Relaxed surfaces of Co2N (Pnnm)

Miller indices refer to the conventional cell with roughly a = 4.3 Å, b = 4.6 Å, c = 2.9 Å. A slab's termination, or an adsorbate's site, needn't be the most stable one. Unless it was free, the lattice is the bulk crystal's, which may come from another functional.

A (101) slab (40 Co and 20 N atoms), relaxed in r2SCAN:
60
Lattice="5.1265 0 0 0 9.1509 0 0 0 24.6149" pbc="T T F"
Co 3.728 0.862 7.657
Co 1.165 1.425 7.657
Co 3.728 5.438 7.657
Co 1.164 6.001 7.657
N 2.71 2.336 8.027
N 0.146 4.527 8.026
N 2.71 6.911 8.026
N 0.147 9.103 8.027
Co 4.307 3.097 8.66
Co 1.744 3.766 8.66
Co 4.307 7.673 8.66
Co 1.744 8.341 8.66
Co 0.046 0.771 9.833
Co 2.609 1.517 9.833
Co 0.045 5.346 9.833
Co 2.608 6.093 9.833
N 1.666 0.012 10.431
N 4.229 2.276 10.431
N 1.666 4.588 10.431
N 4.229 6.851 10.431
Co 0.718 3.063 11.019
Co 3.281 3.8 11.019
Co 0.717 7.639 11.019
Co 3.281 8.375 11.019
Co 1.579 0.786 12.158
Co 4.143 1.502 12.158
Co 1.579 5.361 12.158
Co 4.142 6.077 12.158
N 0.649 2.295 12.759
N 3.211 4.569 12.759
N 0.648 6.87 12.759
N 3.212 9.144 12.759
Co 2.267 3.069 13.362
Co 4.829 3.794 13.362
Co 2.266 7.644 13.362
Co 4.83 8.37 13.362
Co 3.078 0.775 14.503
Co 0.515 1.513 14.503
Co 3.077 5.35 14.502
Co 0.514 6.089 14.502
N 4.714 0.016 15.111
N 2.151 2.272 15.111
N 4.714 4.592 15.111
N 2.15 6.847 15.111
Co 3.775 3.052 15.651
Co 1.212 3.811 15.651
Co 3.775 7.628 15.651
Co 1.212 8.386 15.651
Co 4.616 0.808 16.925
Co 2.053 1.48 16.925
Co 4.616 5.384 16.926
Co 2.053 6.055 16.926
N 1.128 0.025 17.575
N 3.691 2.263 17.575
N 1.128 4.6 17.576
N 3.691 6.839 17.576
Co 0.188 3.06 17.783
Co 2.751 3.803 17.783
Co 0.188 7.636 17.783
Co 2.751 8.379 17.783

A (111) slab (24 Co and 12 N atoms, net moment 0.9 μB), relaxed in r2SCAN with the first 12 atoms held:
36
Lattice="5.1265 0 0 -1.5253 5.1408 0 0 0 25.663" pbc="T T F"
N -1.032 5.036 11.182
Co 1.422 2.919 12.029
Co 2.11 0.326 12.072
N 3.057 1.931 12.225
Co 4.673 0.956 12.395
Co 3.985 3.549 12.352
N 0.493 3.967 13.268
Co 2.947 1.85 14.115
Co 2.11 4.398 14.158
N 4.582 0.863 14.311
Co 0.384 2.48 14.438
Co -0.453 5.029 14.481
N 2.549 2.059 7.147
N -0.001 4.05 7.921
Co 4.043 2.495 7.979
Co 3.596 5.035 8.019
Co 2.522 0.523 8.077
Co 1.54 3.027 8.196
N 4.067 0.958 9.084
Co -0.086 4.027 9.902
Co 0.541 1.395 10.019
N 1.483 3.013 10.132
Co 3.105 2.066 10.311
Co 2.418 4.634 10.317
N 2.012 2.888 15.34
Co 4.466 0.794 16.226
Co 3.621 3.35 16.22
N -0.547 4.971 16.368
Co 1.058 3.995 16.534
Co 1.894 1.446 16.606
N 3.568 1.854 17.571
Co 0.069 2.35 18.266
Co -0.722 4.827 18.266
Co 3.423 0.297 18.508
Co 2.559 3.113 18.51
N 0.913 3.904 18.812

A (121) slab (56 Co and 28 N atoms), relaxed in r2SCAN:
84
Lattice="5.1265 0 0 -0.9747 13.1006 0 0 0 25.1341" pbc="T T F"
Co 4.17 1.756 7.293
Co 1.119 8.306 7.293
N 0.041 3.275 7.451
N 2.117 9.825 7.451
N 4.074 0.02 7.635
N 1.023 6.57 7.635
Co 1.721 2.433 7.66
Co 3.797 8.984 7.66
Co 3.604 4.13 7.94
Co 0.554 10.68 7.94
Co 0.972 4.788 8.087
Co 3.048 11.338 8.087
Co 0.419 0.051 8.716
Co 2.494 6.601 8.716
Co 3.036 0.5 9.105
Co -0.015 7.05 9.105
N 1.47 1.487 9.268
N 2.523 4.804 9.265
N 3.546 8.037 9.268
N -0.527 11.355 9.265
Co -0.038 2.602 9.473
Co 2.038 9.152 9.473
Co 2.459 2.991 10.033
Co -0.591 9.541 10.033
Co 4.123 4.924 10.292
Co 1.073 11.475 10.292
Co 1.556 5.379 10.779
Co 3.632 11.929 10.779
N -0.025 6.392 10.927
N 2.051 12.942 10.927
N 4.111 3.143 10.966
N 1.06 9.693 10.966
Co 1.432 0.835 11.061
Co 3.508 7.386 11.061
Co 3.979 1.333 11.565
Co 0.929 7.883 11.565
Co 0.588 3.206 11.957
Co 2.663 9.756 11.957
Co 3.142 3.723 12.463
Co 0.091 10.273 12.463
N 0.473 1.413 12.565
N 1.526 4.701 12.567
N 2.549 7.963 12.565
N 3.602 11.251 12.567
Co -0.101 5.695 12.686
Co 1.975 12.245 12.686
Co 2.459 6.19 13.201
Co -0.592 12.74 13.201
Co 2.089 1.535 13.561
Co 4.165 8.085 13.561
Co 4.649 2.027 14.08
Co 1.598 8.577 14.08
N 3.052 3.014 14.232
N 4.083 6.291 14.191
N 0.001 9.564 14.232
N 1.032 12.841 14.191
Co 1.445 4.015 14.332
Co 3.521 10.566 14.332
Co 4.013 4.518 14.854
Co 0.962 11.068 14.854
Co 0.58 6.419 15.134
Co 2.656 12.97 15.134
Co 1.054 0.312 15.696
Co 3.13 6.863 15.696
N 4.632 1.373 15.862
N 0.545 4.605 15.877
N 1.581 7.923 15.862
N 2.621 11.155 15.877
Co 3.057 2.392 16.038
Co 0.006 8.942 16.038
Co 0.542 2.816 16.458
Co 2.618 9.367 16.458
Co 2.117 4.645 17.012
Co 4.192 11.195 17.012
Co 4.663 5.36 17.236
Co 1.613 11.91 17.236
Co 4.405 0.487 17.489
N 2.054 2.875 17.506
Co 1.354 7.037 17.489
N 4.13 9.426 17.506
N 3.033 6.12 17.658
N -0.018 12.67 17.658
Co 1.942 1.134 17.888
Co 4.017 7.684 17.888

A (211) slab (56 Co and 28 N atoms), relaxed in r2SCAN:
84
Lattice="5.3623 0 0 0.4706 12.8427 0 0 0 24.2162" pbc="T T F"
Co 2.564 3.269 7.123
N 1.369 4.751 7.061
Co 5.48 9.69 7.123
N 4.285 11.172 7.061
N 2.693 1.496 7.334
Co 5.208 3.7 7.25
N 5.609 7.917 7.334
Co 2.762 10.122 7.25
Co 2.924 5.611 7.597
Co 0.278 6.127 7.634
Co 0.479 12.032 7.597
Co 3.195 12.548 7.634
Co 1.222 1.52 8.485
Co 4.139 7.941 8.485
Co 3.925 1.679 8.654
Co 1.48 8.1 8.654
N 5.343 2.863 8.886
N 4.17 6.085 8.87
N 2.897 9.284 8.886
N 1.725 12.506 8.87
Co 1.39 4.142 9.22
Co 4.307 10.564 9.22
Co 4.065 4.216 9.342
Co 1.619 10.638 9.342
Co 2.784 6.229 10.199
Co 5.469 6.261 10.234
Co 3.023 12.682 10.234
Co 5.7 12.651 10.199
N 3.916 1.103 10.52
N 1.47 7.525 10.52
N 2.655 4.338 10.581
N 5.572 10.76 10.581
Co 5.325 2.364 10.726
Co 2.879 8.785 10.726
Co 2.634 2.459 10.846
Co 5.55 8.88 10.846
Co 1.252 4.404 11.832
Co 4.168 10.826 11.832
Co 3.963 4.484 11.91
Co 1.517 10.905 11.91
N 1.213 2.52 12.115
N 5.357 5.734 12.12
N 4.129 8.942 12.115
N 2.911 12.155 12.12
Co 3.829 0.604 12.336
Co 1.383 7.025 12.336
Co 1.178 0.653 12.401
Co 4.094 7.074 12.401
Co 5.179 2.649 13.401
Co 2.733 9.07 13.401
Co 2.499 2.717 13.484
Co 5.415 9.139 13.484
N 5.118 0.73 13.667
N 3.89 3.969 13.743
N 2.672 7.151 13.667
N 1.445 10.39 13.743
Co 2.601 5.28 14.038
Co 5.284 5.257 13.972
Co 2.838 11.679 13.972
Co 5.518 11.701 14.038
Co 1.086 0.926 14.991
Co 3.777 0.87 14.977
Co 1.332 7.292 14.977
Co 4.002 7.347 14.991
N 2.431 2.203 15.325
N 5.347 8.624 15.325
N 1.194 5.419 15.368
N 4.11 11.84 15.368
Co 3.82 3.432 15.626
Co 1.374 9.854 15.626
Co 1.169 3.563 15.723
Co 4.086 9.984 15.723
Co 2.591 5.673 16.55
Co 5.508 12.094 16.55
Co 5.095 5.4 16.622
Co 2.649 11.821 16.622
N 5.128 3.56 16.885
N 2.682 9.981 16.885
Co 2.497 1.422 17.021
Co 5.175 1.775 17.009
Co 5.414 7.843 17.021
Co 2.729 8.196 17.009
N 1.001 0.329 17.217
N 3.917 6.75 17.217
